Computed properties of NaNdBiI (P4/mmm)

This crystal was derived from NaLaAsI (P4/mmm; itself a randomly generated crystal) by replacing As by Bi, then replacing La by Nd.

The geometry is from PBE (VASP, 500 eV cutoff) under symmetry constraints. Single-point runs followed with r2SCAN+rVV10 (VASP). Values from the machine-learned potential MACE-MPA-0 follow a separate relaxation.

Computing times, on virtual CPUs of a shared server
Method | k-points | One run
PBE (VASP) | 8×8×6 | 4.8 min on 4 CPUs
r2SCAN+rVV10 (VASP) | 8×8×6 | 16 min on 2 CPUs
MACE-MPA-0 | n/a | under 1 s on 1 CPU
One run is the wall time to compute the 4-atom cell from scratch, at fixed geometry with those k-points, plus any analysis of its bands, orbitals and charges, which differs between methods.

The formation energy's elemental references include the I2 molecule. PBE: The 4f electrons are frozen in the core as in Lu3+, so there are no 4f levels or moments; without U the 4f levels lie too near the Fermi level. r2SCAN+rVV10: The 4f electrons are frozen in the core as in Lu3+, so there are no 4f levels or moments; without U the 4f levels lie too near the Fermi level. Bulk NaNdBiI was computed with parallel spins. At its relaxed geometry under PBE, the lower of two antiparallel starts ends within 15 meV per magnetic atom, so the true order is left open. A review of the runs doubts the volume per atom, band gap, spin moment per atom and formation energy from PBE (VASP), as the run may have ended in a false, metastable or unconverged electronic or spin state.

The crystal is tetragonal, P4/mmm (No. 123), with a = 4.607 Å, c = 6.642 Å. Its sites are Na 1d (1/2, 1/2, 1/2); Bi 1c (1/2, 1/2, 0); I 1b (0, 0, 1/2); Nd 1a (0, 0, 0).

Formation energy (eV/atom): PBE gives −0.896, MACE-MPA-0 gives −1.020
Spin moment per atom (μB): PBE gives 0.80, r2SCAN+rVV10 gives 0.82
Volume per atom (Å³): PBE gives 35.24, MACE-MPA-0 gives 34.79
Bulk modulus (GPa): MACE-MPA-0 gives 35

It has no band gap in PBE, and the states at the Fermi level are mainly Nd f. With 11×11×7 k-points in place of 8×8×6, PBE gives a formation energy of −1.023 eV/atom.

At 0 K, MACE-MPA-0 finds no imaginary vibration in a supercell of 32 atoms.